Relaxed structures from a DFT study of interstitial O near the interface of amorphous HfO2 on amorphous SiO2

They can include metastable forms and reference structures, such as a clean host or a free molecule. Learned potentials proposed many of the starting structures, and made any amorphous part.

A periodic cell (Hf40O151Si35, charge +2), relaxed in r2SCAN:
226
Lattice="11 0 0 0 11 0 0 0 24.3671" pbc="T T T"
O 6.962 3.444 0.066
Hf 8.077 7.337 0.118
Si 8.101 2.279 0.194
Hf 3.338 10.755 0.157
O 0.849 8.513 0.472
O 1.233 3.345 0.565
Hf 4.338 7.537 0.879
O 7.387 1.046 1.042
O 9.33 2.874 1.111
Hf 10.581 4.624 1.138
O 1.598 0.247 1.241
Hf 10.835 10.194 1.187
O 6.248 7.993 1.271
O 8.996 8.888 1.37
O 8.767 5.926 1.549
Hf 7.073 9.942 1.462
O 4.033 0.87 1.832
O 3.424 9.229 1.825
Hf 2.377 2.103 1.937
O 0.655 5.818 2.319
O 9.781 0.356 2.36
O 3.469 6.654 2.447
O 4.102 3.355 2.599
Hf 5.647 1.935 2.805
O 0.4 2.115 2.885
O 0.252 9.02 2.878
O 5.76 10.767 2.948
O 7.331 3.075 2.961
Hf 9.158 2.011 3.187
Hf 1.658 7.564 3.177
O 9.768 4.176 3.301
Hf 7.899 5.069 3.268
O 7.564 9.215 3.308
O 1.229 3.269 3.361
Hf 9.364 8.354 3.425
Hf 3.648 10.41 3.474
Hf 4.068 5.131 3.735
O 6 5.578 3.674
O 2.502 1.018 3.868
O 8.062 0.685 4.349
Hf 0.292 5.058 4.403
O 8.391 6.741 4.362
O 10.942 7.134 4.439
O 2.742 8.717 4.435
O 2.192 5.904 4.532
O 5.361 1.712 4.689
Hf 6.605 10.12 4.869
Hf 1.174 1.917 5.131
O 10.021 2.284 5.159
O 4.611 10.199 5.206
O 3.846 3.86 5.314
O 9.315 9.163 5.287
O 6.108 8.181 5.434
O 7.669 4.479 5.469
O 4.462 6.269 5.599
O 0.299 0.142 5.719
O 1.267 3.888 5.761
Hf 6.535 6.242 5.816
Hf 9.181 0.321 6.044
O 10.161 5.342 6.086
Hf 4.085 8.388 6.145
Hf 9.813 7.35 6.241
Hf 4.457 2.237 6.419
Hf 9.099 3.599 6.632
Hf 2.747 5.152 6.606
O 2.435 1.648 6.677
O 7.277 10.649 6.683
O 8.369 1.823 7.133
O 8.046 6.889 7.101
O 0.454 8.039 7.137
Hf 0.796 10.068 7.325
O 3.097 7.04 7.409
O 2.756 9.744 7.354
O 4.891 0.57 7.54
O 5.94 2.913 7.611
O 9.755 10.351 7.767
O 3.434 3.691 7.932
O 5.065 8.742 7.89
O 10.98 3.08 7.953
O 1.263 5.486 8.036
O 5.866 5.802 8.021
Hf 6.769 0.987 8.248
O 8.772 4.267 8.492
Hf 1.803 2.264 8.584
O 0.838 0.51 8.73
Hf 1.666 7.404 8.808
Hf 7.803 6.082 8.984
Hf 4.027 10.343 8.962
Hf 10.802 4.645 9.242
O 9.807 6.519 9.236
Hf 5.11 4.031 9.266
Hf 4.904 7.384 9.359
O 3.32 1.275 9.494
O 0.425 8.97 9.539
O 8.416 1.176 9.649
O 6.093 10.458 9.592
O 3.179 8.484 9.655
O 6.932 7.631 9.82
Hf 10.034 10.859 9.756
O 3.804 5.785 9.888
O 5.953 2.228 10.054
O 6.85 4.679 10.203
O 1.353 3.532 10.264
O 1.066 6.28 10.504
Hf 7.942 2.954 10.608
O 9.047 9.297 10.653
O 9.817 3.732 10.892
Hf 10.41 7.718 10.894
O 3.964 3.643 10.998
Hf 7.042 9.376 11.034
O 10.789 0.931 11.171
O 3.877 10.581 11.25
O 5.108 8.334 11.286
Hf 4.156 1.67 11.406
Hf 2.58 5.077 11.463
Hf 0.232 2.641 11.937
O 8.976 6.67 11.873
O 7.346 10.944 12.148
Si 4.168 9.307 12.208
O 2.333 1.896 12.328
O 7.814 2.487 12.466
O 0.346 7.978 12.566
O 5.398 1.577 12.9
O 1.062 4.372 12.956
O 3.503 5.936 12.96
O 7.266 8.23 12.978
O 2.929 8.695 13.033
Si 6.967 1.22 13.057
Si 8.401 7.069 13.313
O 5.23 9.756 13.383
Si 1.842 1.443 13.85
O 0.312 1.929 13.8
O 1.995 10.874 13.994
O 7.719 5.863 14.131
Si 0.061 7.664 14.121
O 9.676 4.186 14.207
Si 6.165 8.685 14.154
Si 4.329 6.053 14.343
O 9.454 7.816 14.299
Si 0.265 4.612 14.411
O 5.365 7.32 14.398
Si 2.318 9.369 14.396
O 7.378 0.941 14.585
O 5.068 4.62 14.558
O 0.454 6.192 14.611
O 2.8 2.2 14.881
O 0.97 8.692 14.956
Si 8.417 4.753 15.099
O 7.037 9.401 15.307
O 3.418 9.325 15.577
O 7.228 3.806 15.696
O 3.451 6.298 15.699
O 0.723 3.934 15.797
Si 7.636 10.88 15.753
Si 5.61 3.924 15.929
O 9.192 10.972 16.211
O 4.949 2.474 16.257
Si 3.397 2.029 16.375
O 9.158 5.417 16.371
O 0.299 1.49 16.836
O 3.078 0.541 16.892
O 6.818 0.297 17.072
Si 0.902 3 17.101
Si 3.349 9.972 17.06
O 5.086 4.862 17.166
Si 4.185 6.223 17.153
Si 9.995 0.708 17.419
O 2.503 2.963 17.357
O 5.265 7.407 17.406
O 4.734 9.886 17.809
Si 8.913 5.741 17.926
O 2.333 9.096 17.966
O 7.577 6.57 18.081
O 9.153 1.846 18.247
Si 6.161 10.405 18.224
O 3.069 6.482 18.3
O 0.159 3.534 18.447
O 10.15 6.619 18.462
Si 6.421 7.544 18.53
O 10.334 10.576 18.537
O 7.006 9.058 18.554
O 8.709 4.39 18.784
Si 2.575 7.872 19.01
Si 9.696 3.153 19.052
O 6.002 0.311 19.532
O 1.201 7.568 19.748
Si 10.648 7.24 19.85
O 5.905 7.102 20.01
Si 9.889 10.223 20.047
O 3.625 8.35 20.167
O 9.894 8.624 20.252
O 8.439 10.787 20.466
Si 7.035 0.534 20.723
O 9.71 2.904 20.675
O 7.234 2.115 20.897
O 10.395 6.145 21.04
Si 4.722 7.532 21.025
O 10.956 10.972 21.044
Si 8.431 2.86 21.668
O 3.961 6.25 21.66
O 7.876 4.31 22.119
O 6.345 10.969 22.07
O 5.415 8.45 22.201
Si 0.365 0.369 22.523
O 1.092 7.301 22.547
O 3.001 10.714 22.451
Si 10.648 6.476 22.598
O 0.998 1.852 22.652
O 2.597 4.104 22.71
O 5.22 4.198 22.659
Si 3.893 5.12 22.82
O 1.672 10.175 22.877
Si 6.123 9.679 22.969
O 8.704 2.022 23.063
Si 6.695 4.521 23.218
O 9.489 7.421 23.169
Si 1.971 2.849 23.512
Si 1.666 8.43 23.493
O 10.716 5.237 23.65
O 6.805 6.03 23.746
O 7.476 9.239 23.747
O 10.421 10.882 23.7
O 3.23 8.512 23.79
O 3.095 1.903 24.227
O 3.92 5.875 24.248
O 5.306 10.194 24.326

A periodic cell (Hf40O151Si35, charge +2), relaxed in r2SCAN:
226
Lattice="11 0 0 0 11 0 0 0 24.3671" pbc="T T T"
O 6.975 3.477 0.064
Hf 8.104 7.331 0.103
Si 8.075 2.273 0.178
Hf 3.23 10.639 0.204
O 0.927 8.622 0.348
O 1.279 3.376 0.591
Hf 4.343 7.553 0.864
O 7.334 1.047 1.021
O 9.314 2.826 1.11
Hf 10.803 10.17 1.105
Hf 10.553 4.562 1.152
O 1.575 0.218 1.306
O 6.244 7.99 1.266
O 8.986 8.886 1.341
Hf 7.056 9.929 1.45
O 8.744 5.918 1.553
O 4.002 0.833 1.799
O 3.397 9.223 1.822
Hf 2.36 2.078 1.922
O 9.759 0.325 2.332
O 0.63 5.811 2.295
O 3.467 6.651 2.428
O 4.094 3.331 2.567
Hf 5.636 1.913 2.77
O 0.244 8.963 2.799
O 0.39 2.101 2.867
O 5.739 10.742 2.932
O 7.318 3.051 2.952
Hf 9.147 1.974 3.173
Hf 1.652 7.541 3.162
O 9.755 4.152 3.287
Hf 7.884 5.05 3.263
O 7.565 9.207 3.288
O 1.215 3.252 3.356
Hf 9.365 8.34 3.402
Hf 3.63 10.409 3.486
Hf 4.057 5.111 3.712
O 5.987 5.561 3.662
O 2.502 1.022 3.873
O 8.05 0.661 4.34
O 8.389 6.728 4.348
Hf 0.278 5.047 4.386
O 10.941 7.126 4.431
O 2.729 8.713 4.421
O 2.185 5.881 4.508
O 5.344 1.691 4.658
Hf 6.598 10.102 4.854
Hf 1.161 1.908 5.127
O 10.009 2.262 5.147
O 4.603 10.188 5.204
O 3.835 3.843 5.292
O 9.316 9.15 5.264
O 6.096 8.164 5.415
O 7.658 4.466 5.46
O 4.449 6.252 5.584
O 0.293 0.126 5.712
O 1.253 3.879 5.748
Hf 6.522 6.226 5.808
Hf 9.173 0.302 6.034
O 10.149 5.327 6.069
Hf 4.074 8.37 6.134
Hf 9.801 7.337 6.223
Hf 4.449 2.218 6.394
Hf 9.091 3.581 6.619
Hf 2.736 5.136 6.591
O 2.426 1.637 6.666
O 7.268 10.629 6.669
O 8.357 1.806 7.12
O 8.036 6.878 7.089
O 0.438 8.021 7.129
O 2.746 9.729 7.343
Hf 0.785 10.049 7.318
O 3.073 7.027 7.384
O 4.881 0.555 7.528
O 5.929 2.897 7.588
O 9.743 10.334 7.757
O 10.97 3.063 7.939
O 3.426 3.677 7.915
O 5.055 8.719 7.877
O 1.254 5.468 8.028
O 5.856 5.788 8.006
Hf 6.758 0.971 8.236
O 8.763 4.252 8.478
Hf 1.793 2.248 8.573
O 0.827 0.495 8.719
Hf 1.656 7.386 8.798
Hf 4.019 10.326 8.95
Hf 7.794 6.067 8.969
Hf 5.102 4.014 9.245
Hf 10.793 4.627 9.232
O 9.794 6.498 9.238
Hf 4.899 7.369 9.357
O 3.31 1.256 9.48
O 0.417 8.953 9.527
O 8.408 1.16 9.637
O 3.172 8.466 9.643
O 6.083 10.439 9.581
Hf 10.025 10.845 9.747
O 6.926 7.612 9.816
O 3.794 5.771 9.871
O 5.946 2.212 10.032
O 6.841 4.663 10.187
O 1.344 3.515 10.253
O 1.059 6.266 10.498
Hf 7.933 2.938 10.596
O 9.039 9.282 10.644
O 9.808 3.715 10.881
Hf 10.403 7.704 10.89
O 3.956 3.627 10.975
Hf 7.035 9.363 11.028
O 10.781 0.917 11.161
O 3.866 10.565 11.24
O 5.102 8.321 11.281
Hf 4.146 1.655 11.391
Hf 2.574 5.059 11.45
Hf 0.225 2.625 11.931
O 8.979 6.662 11.889
O 7.338 10.933 12.139
Si 4.162 9.296 12.203
O 2.329 1.891 12.318
O 7.804 2.475 12.455
O 0.343 7.99 12.555
O 5.387 1.567 12.882
O 1.053 4.363 12.942
O 3.509 5.912 12.944
Si 6.956 1.21 13.047
O 7.263 8.226 12.977
O 2.93 8.678 13.034
Si 8.403 7.074 13.326
O 5.224 9.75 13.375
Si 1.845 1.437 13.843
O 0.312 1.912 13.792
O 2.017 10.869 13.983
Si 0.061 7.672 14.11
Si 6.157 8.68 14.15
O 9.672 4.185 14.212
O 7.729 5.879 14.166
Si 4.329 6.039 14.33
O 9.457 7.835 14.299
Si 0.262 4.614 14.399
O 5.356 7.315 14.386
Si 2.323 9.363 14.394
O 7.355 0.936 14.579
O 5.082 4.615 14.555
O 0.452 6.196 14.585
O 2.802 2.198 14.872
O 0.969 8.696 14.95
Si 8.431 4.763 15.125
O 7.024 9.399 15.306
O 3.411 9.312 15.585
O 7.237 3.825 15.726
O 3.439 6.282 15.677
O 0.736 3.937 15.78
Si 7.613 10.882 15.754
Si 5.613 3.926 15.935
O 9.168 10.986 16.214
O 4.947 2.474 16.255
Si 3.394 2.026 16.369
O 9.209 5.417 16.385
O 0.283 1.5 16.828
O 3.066 0.536 16.881
O 6.784 0.297 17.067
Si 0.896 3.005 17.089
Si 4.162 6.219 17.137
Si 3.325 9.965 17.066
O 5.069 4.861 17.165
Si 9.977 0.723 17.418
O 2.497 2.957 17.351
O 5.235 7.409 17.389
O 4.704 9.884 17.826
Si 8.924 5.774 17.93
O 7.561 6.575 17.995
O 2.301 9.089 17.969
O 9.139 1.874 18.236
Si 6.137 10.4 18.224
O 3.038 6.475 18.275
O 0.152 3.553 18.43
O 10.115 6.69 18.509
Si 6.413 7.537 18.49
O 6.989 9.053 18.531
O 10.315 10.592 18.534
O 8.715 4.429 18.795
Si 9.69 3.177 19.043
Si 2.564 7.861 19.007
O 5.979 0.298 19.538
O 1.226 7.526 19.803
Si 10.655 7.275 19.903
O 5.93 7.074 19.977
O 3.659 8.342 20.118
Si 9.9 10.281 20.066
O 9.97 8.688 20.32
O 8.41 10.765 20.452
Si 7.025 0.536 20.716
O 9.704 2.923 20.663
O 7.233 2.118 20.862
O 10.898 0.164 21.012
Si 4.75 7.527 20.983
O 10.38 6.162 21.069
Si 8.425 2.861 21.648
O 3.983 6.263 21.642
O 7.872 4.312 22.088
O 5.427 8.475 22.142
O 1.482 9.369 22.134
O 6.341 10.996 22.079
Si 0.409 0.524 22.474
O 0.891 2.069 22.596
O 5.234 4.208 22.649
Si 10.656 6.306 22.65
O 2.633 4.124 22.731
O 1.929 10.668 22.7
Si 3.917 5.14 22.808
O 1.213 6.847 22.785
O 8.663 2.015 23.046
Si 6.112 9.688 22.952
Si 6.71 4.535 23.197
O 9.617 7.37 23.267
Si 1.684 8.253 23.367
Si 1.955 2.886 23.504
O 10.522 5.007 23.615
O 6.829 6.054 23.696
O 7.46 9.232 23.733
O 10.509 10.993 23.677
O 3.244 8.551 23.752
O 2.998 1.789 24.141
O 3.962 5.903 24.231
O 5.245 10.177 24.286

A periodic cell (Hf40O151Si35, charge +2), relaxed in r2SCAN:
226
Lattice="11 0 0 0 11 0 0 0 24.3671" pbc="T T T"
O 7.078 3.7 0.035
Si 8.024 2.379 0.148
O 4.103 5.822 0.053
Hf 8.083 7.392 0.093
Hf 3.417 10.73 0.368
O 0.957 8.592 0.638
O 1.214 3.321 0.685
O 7.089 1.272 0.955
O 9.335 2.831 1.048
Hf 4.425 7.534 0.996
Hf 10.576 4.671 1.147
O 6.325 8.047 1.212
Hf 10.831 10.229 1.28
O 1.6 0.236 1.355
O 9.11 8.736 1.386
O 8.73 5.87 1.483
Hf 7.317 10.128 1.471
O 3.569 9.299 1.93
O 9.143 0.174 1.954
O 3.99 0.892 1.989
Hf 2.234 2.081 2.14
O 0.643 5.875 2.355
O 3.433 6.715 2.544
O 4.136 3.379 2.585
Hf 5.673 1.978 2.745
O 0.246 1.616 2.976
O 7.403 3.034 2.99
O 0.217 9.137 3.018
O 5.891 10.832 2.955
Hf 9.248 1.921 3.094
O 9.813 4.153 3.236
Hf 7.892 5.011 3.196
Hf 1.641 7.64 3.268
O 7.585 9.161 3.275
Hf 9.351 8.285 3.432
O 1.529 3.462 3.621
O 5.971 5.527 3.622
Hf 3.747 10.469 3.586
Hf 4.015 5.097 3.711
O 2.529 0.994 3.998
O 8.225 0.607 4.349
O 8.358 6.672 4.327
Hf 0.334 5.039 4.371
O 10.93 7.142 4.469
O 2.78 8.783 4.501
O 2.181 5.982 4.646
O 5.369 1.745 4.665
Hf 6.725 10.1 4.851
Hf 1.107 1.935 5.085
O 10.001 2.347 5.194
O 9.237 9.099 5.334
O 4.739 10.219 5.274
O 3.861 3.91 5.364
O 7.627 4.447 5.437
O 6.167 8.188 5.438
O 4.495 6.315 5.605
O 0.282 0.136 5.725
Hf 6.565 6.239 5.733
O 1.284 3.9 5.889
Hf 9.206 0.356 6.106
O 10.175 5.324 6.059
Hf 4.158 8.414 6.167
Hf 9.847 7.35 6.284
Hf 4.471 2.236 6.383
Hf 9.052 3.64 6.579
Hf 2.83 5.234 6.638
O 2.446 1.663 6.663
O 7.3 10.695 6.701
O 8.054 6.82 7.08
O 0.5 8.087 7.145
O 8.41 1.851 7.195
Hf 0.83 10.121 7.331
O 2.782 9.759 7.391
O 3.23 7.065 7.518
O 4.901 0.601 7.568
O 5.948 2.923 7.615
O 0.075 3.17 7.814
O 9.786 10.332 7.803
O 5.114 8.801 7.913
O 3.455 3.728 7.964
O 1.289 5.565 7.995
O 5.865 5.794 8.079
Hf 6.78 1.016 8.265
O 8.839 4.291 8.484
Hf 1.881 2.289 8.552
O 0.821 0.583 8.734
Hf 1.695 7.463 8.816
Hf 7.81 6.08 8.992
Hf 4.061 10.359 8.989
Hf 10.838 4.706 9.205
O 9.84 6.573 9.165
Hf 5.13 4.046 9.285
Hf 4.914 7.393 9.34
O 3.339 1.297 9.509
O 0.449 9.003 9.587
O 6.121 10.494 9.614
O 8.434 1.174 9.685
O 3.197 8.522 9.685
O 6.947 7.657 9.792
Hf 10.061 10.866 9.789
O 3.826 5.811 9.95
O 5.969 2.247 10.075
O 1.367 3.559 10.226
O 6.892 4.67 10.217
O 1.068 6.276 10.456
Hf 7.966 2.947 10.64
O 9.065 9.307 10.689
O 9.845 3.753 10.857
Hf 10.402 7.712 10.869
O 3.968 3.666 11.034
Hf 7.05 9.382 11.032
O 10.796 0.941 11.218
O 5.118 8.35 11.271
O 3.912 10.609 11.267
Hf 4.167 1.693 11.431
Hf 2.608 5.117 11.497
O 8.916 6.625 11.746
Hf 0.267 2.681 11.893
Si 4.165 9.307 12.201
O 7.339 10.912 12.214
O 2.342 1.911 12.348
O 7.838 2.46 12.493
O 0.355 7.779 12.552
O 5.406 1.595 12.916
O 1.057 4.409 12.947
O 7.223 8.155 12.924
O 3.503 5.952 13.035
O 2.869 8.72 12.951
Si 6.965 1.211 13.092
Si 8.345 6.971 13.205
O 5.208 9.708 13.408
Si 1.779 1.4 13.829
O 0.317 2.066 13.803
O 1.652 10.819 13.787
O 7.665 5.745 13.994
Si 0.019 7.532 14.108
Si 6.183 8.651 14.142
O 9.406 7.677 14.207
O 9.667 4.162 14.271
Si 2.146 9.383 14.267
Si 0.268 4.536 14.433
Si 4.334 6.044 14.422
O 5.386 7.304 14.485
O 7.299 0.949 14.643
O 5.043 4.59 14.606
O 0.443 6.114 14.702
O 2.822 1.897 14.927
O 0.877 8.628 14.902
Si 8.376 4.758 15.083
O 7.143 9.369 15.222
O 3.241 9.487 15.426
O 7.227 3.781 15.703
Si 7.744 10.829 15.697
O 0.751 3.868 15.818
O 3.488 6.278 15.802
Si 5.611 3.846 15.941
O 9.346 10.997 15.938
O 5.004 2.362 16.21
O 9 5.58 16.328
Si 3.463 1.91 16.413
O 0.447 1.384 16.792
Si 3.449 9.923 16.953
O 3.206 0.498 17.134
Si 0.987 2.916 17.097
O 7.166 0.101 17.175
Si 10.087 0.618 17.245
O 5.054 4.704 17.219
O 5.002 9.738 17.22
O 2.591 2.935 17.316
Si 4.192 6.089 17.262
O 5.328 7.193 17.582
Si 8.954 5.674 17.934
O 2.579 9.005 17.942
O 9.273 1.713 18.142
Si 6.193 10.252 18.125
O 10.279 10.358 18.275
O 3.074 6.374 18.407
O 7.702 6.503 18.422
O 0.252 3.389 18.466
O 10.283 6.421 18.469
O 8.771 4.22 18.593
Si 6.429 7.373 18.742
O 6.885 8.918 18.72
Si 9.753 3.018 18.984
Si 2.653 7.825 19.047
O 5.758 0.215 19.358
O 1.208 7.688 19.699
Si 9.62 10.063 19.714
Si 10.701 7.188 19.818
O 8.188 10.686 20.037
O 9.776 8.517 20.079
O 5.891 6.93 20.209
O 3.691 8.31 20.214
Si 6.86 0.483 20.504
O 9.658 2.811 20.602
O 7.179 2.039 20.701
O 10.347 0.098 20.838
O 10.544 6.201 21.101
Si 4.728 7.508 21.17
O 0.668 10.72 21.171
Si 8.342 2.774 21.555
O 7.832 4.26 21.93
O 3.88 6.32 21.866
O 6.34 10.928 21.917
O 5.444 8.487 22.272
O 5.25 4.236 22.629
Si 10.737 6.635 22.649
O 1.123 7.55 22.613
Si 0.718 0.301 22.744
O 1.092 1.875 22.732
O 2.643 4.129 22.907
O 8.527 2 23.001
Si 3.943 5.131 22.968
Si 6.168 9.752 22.975
Si 6.751 4.621 23.085
O 9.514 7.532 23.144
O 1.983 10.265 23.148
O 6.89 6.158 23.49
Si 1.76 8.597 23.622
Si 2.025 2.848 23.663
O 10.83 5.4 23.715
O 10.559 10.856 23.725
O 7.542 9.386 23.774
O 3.338 8.496 23.937
O 5.326 10.361 24.248
O 3.112 1.841 24.325

A periodic cell (Hf40O151Si35), relaxed in r2SCAN:
226
Lattice="11 0 0 0 11 0 0 0 24.3671" pbc="T T T"
O 7.022 3.704 0.064
Si 7.973 2.383 0.184
Hf 8.048 7.361 0.16
Hf 3.365 10.845 0.151
O 0.727 8.751 0.527
O 1.162 3.318 0.591
O 6.998 1.269 0.914
Hf 4.349 7.632 0.92
O 9.288 2.808 1.078
O 1.66 0.282 1.18
Hf 10.569 4.627 1.163
O 6.272 8.001 1.249
O 9.039 8.725 1.404
Hf 10.832 10.445 1.403
O 8.714 5.845 1.515
Hf 7.257 10.078 1.48
O 4.018 0.901 1.864
O 3.405 9.261 1.891
O 8.996 0.16 1.957
Hf 2.254 2.11 2.038
O 0.658 5.878 2.276
O 4.176 3.391 2.535
O 3.469 6.707 2.482
Hf 5.66 1.963 2.701
O 0.152 1.342 2.852
O 5.843 10.79 2.932
O 7.38 3.024 2.978
O 0.221 9.145 2.979
Hf 9.241 1.884 3.098
O 9.826 4.121 3.228
Hf 7.912 4.978 3.243
Hf 1.662 7.643 3.224
O 7.555 9.134 3.308
O 1.505 3.436 3.405
Hf 9.352 8.281 3.402
Hf 3.738 10.454 3.479
Hf 4.033 5.096 3.683
O 5.998 5.516 3.656
O 2.539 0.996 3.884
Hf 0.407 4.986 4.324
O 8.182 0.595 4.354
O 8.376 6.674 4.352
O 10.944 7.111 4.399
O 2.751 8.76 4.489
O 5.365 1.69 4.634
O 2.211 5.974 4.584
Hf 6.679 10.095 4.849
Hf 1.143 1.968 4.984
O 10.023 2.311 5.151
O 4.689 10.172 5.21
O 3.897 3.886 5.325
O 9.301 9.101 5.301
O 7.671 4.427 5.453
O 6.162 8.167 5.455
O 4.49 6.29 5.585
O 0.306 0.151 5.674
Hf 6.555 6.22 5.733
O 1.292 3.872 5.819
O 10.202 5.297 6.022
Hf 9.22 0.327 6.061
Hf 4.132 8.37 6.131
Hf 9.846 7.302 6.206
Hf 4.469 2.203 6.342
O 2.443 1.638 6.601
Hf 9.121 3.605 6.576
Hf 2.767 5.154 6.587
O 7.313 10.641 6.693
O 8.398 1.823 7.141
O 8.074 6.807 7.072
O 0.476 8.032 7.13
Hf 0.84 10.073 7.228
O 2.79 9.718 7.348
O 4.903 0.557 7.53
O 3.16 7.023 7.453
O 5.939 2.885 7.588
O 9.815 10.307 7.756
O 3.438 3.685 7.934
O 5.096 8.743 7.894
O 0.008 3.047 7.991
O 1.268 5.501 8.034
O 5.855 5.771 8.046
Hf 6.788 0.971 8.219
Hf 1.837 2.245 8.488
O 8.81 4.246 8.477
O 0.896 0.464 8.682
Hf 1.681 7.409 8.798
Hf 4.037 10.335 8.941
Hf 7.808 6.037 8.952
Hf 5.127 4.003 9.231
Hf 10.832 4.625 9.231
O 9.804 6.49 9.266
Hf 4.913 7.365 9.332
O 3.335 1.271 9.487
O 8.444 1.119 9.642
O 0.433 8.94 9.586
O 6.111 10.444 9.589
O 3.196 8.482 9.664
Hf 10.102 10.797 9.726
O 6.945 7.594 9.814
O 3.813 5.777 9.911
O 5.974 2.199 10.043
O 6.883 4.628 10.186
O 1.396 3.53 10.262
O 1.086 6.271 10.505
Hf 7.979 2.906 10.575
O 9.066 9.268 10.652
O 9.844 3.7 10.889
Hf 10.417 7.676 10.899
O 4.001 3.634 10.999
Hf 7.06 9.354 10.996
O 10.84 0.901 11.138
O 3.896 10.575 11.249
O 5.131 8.322 11.289
Hf 4.196 1.661 11.374
Hf 2.603 5.061 11.438
Hf 0.28 2.616 11.885
O 8.984 6.644 11.917
Si 4.181 9.297 12.194
O 7.343 10.887 12.176
O 2.374 1.885 12.326
O 7.845 2.435 12.44
O 0.355 7.935 12.58
O 5.42 1.561 12.898
Si 6.984 1.189 13.05
O 1.041 4.356 12.961
O 3.497 5.909 12.985
O 7.266 8.216 12.995
O 2.927 8.689 13.01
Si 8.402 7.066 13.341
O 5.21 9.742 13.404
Si 1.856 1.436 13.832
O 0.329 1.922 13.771
O 1.987 10.865 13.996
Si 0.063 7.634 14.129
O 7.716 5.873 14.183
Si 6.16 8.678 14.156
O 9.654 4.17 14.256
O 9.46 7.816 14.323
Si 0.252 4.581 14.41
Si 4.324 6.044 14.36
O 5.359 7.313 14.419
Si 2.314 9.355 14.371
O 7.395 0.932 14.594
O 5.073 4.617 14.593
O 0.438 6.163 14.638
O 2.803 2.186 14.884
O 0.98 8.667 14.953
Si 8.416 4.766 15.147
O 7.027 9.398 15.319
O 3.409 9.312 15.558
O 3.454 6.289 15.726
O 7.228 3.82 15.755
O 0.715 3.906 15.804
Si 7.638 10.871 15.764
Si 5.607 3.92 15.963
O 9.195 10.943 16.242
O 4.947 2.464 16.275
Si 3.393 2.017 16.377
O 9.162 5.445 16.41
O 3.077 0.529 16.893
O 0.295 1.467 16.854
Si 3.35 9.958 17.038
O 6.835 0.295 17.095
Si 0.894 2.979 17.11
O 5.063 4.841 17.205
Si 4.176 6.213 17.185
Si 9.985 0.7 17.446
O 2.497 2.945 17.364
O 5.27 7.378 17.448
O 4.755 9.864 17.742
Si 8.929 5.762 17.968
O 2.344 9.095 17.962
O 7.584 6.57 18.139
O 9.134 1.861 18.229
Si 6.155 10.391 18.228
O 3.054 6.486 18.323
O 0.158 3.511 18.463
O 10.161 6.642 18.51
Si 6.416 7.534 18.581
O 6.998 9.049 18.571
O 10.33 10.612 18.603
O 8.722 4.399 18.802
Si 2.586 7.89 19.031
Si 9.686 3.146 19.065
O 5.937 0.274 19.542
O 1.214 7.618 19.779
Si 10.663 7.272 19.902
O 5.903 7.108 20.061
Si 9.856 10.254 20.111
O 3.657 8.383 20.156
O 9.897 8.653 20.288
O 8.372 10.776 20.455
Si 6.975 0.535 20.729
O 9.663 2.884 20.68
O 7.18 2.121 20.82
O 10.853 0.027 21.146
O 10.442 6.177 21.083
Si 4.721 7.572 21.073
Si 8.346 2.881 21.635
O 3.921 6.313 21.697
O 7.802 4.351 22.003
O 6.307 0.006 22.094
O 5.41 8.507 22.225
O 2.973 10.771 22.443
Si 0.338 0.446 22.609
O 1.007 1.92 22.642
O 5.187 4.256 22.659
Si 10.628 6.533 22.656
O 1.047 7.396 22.658
O 2.565 4.184 22.786
Si 3.871 5.187 22.875
O 1.639 10.249 22.874
O 8.546 2.067 23.044
Si 6.132 9.718 23.024
Si 6.676 4.653 23.144
O 9.43 7.453 23.154
Si 1.966 2.889 23.556
O 6.772 6.183 23.562
Si 1.584 8.563 23.591
O 10.699 5.273 23.674
O 10.439 0.04 23.839
O 7.516 9.328 23.774
O 3.157 8.591 23.863
O 3.114 1.969 24.24
O 3.941 5.954 24.287
O 5.294 10.182 24.361
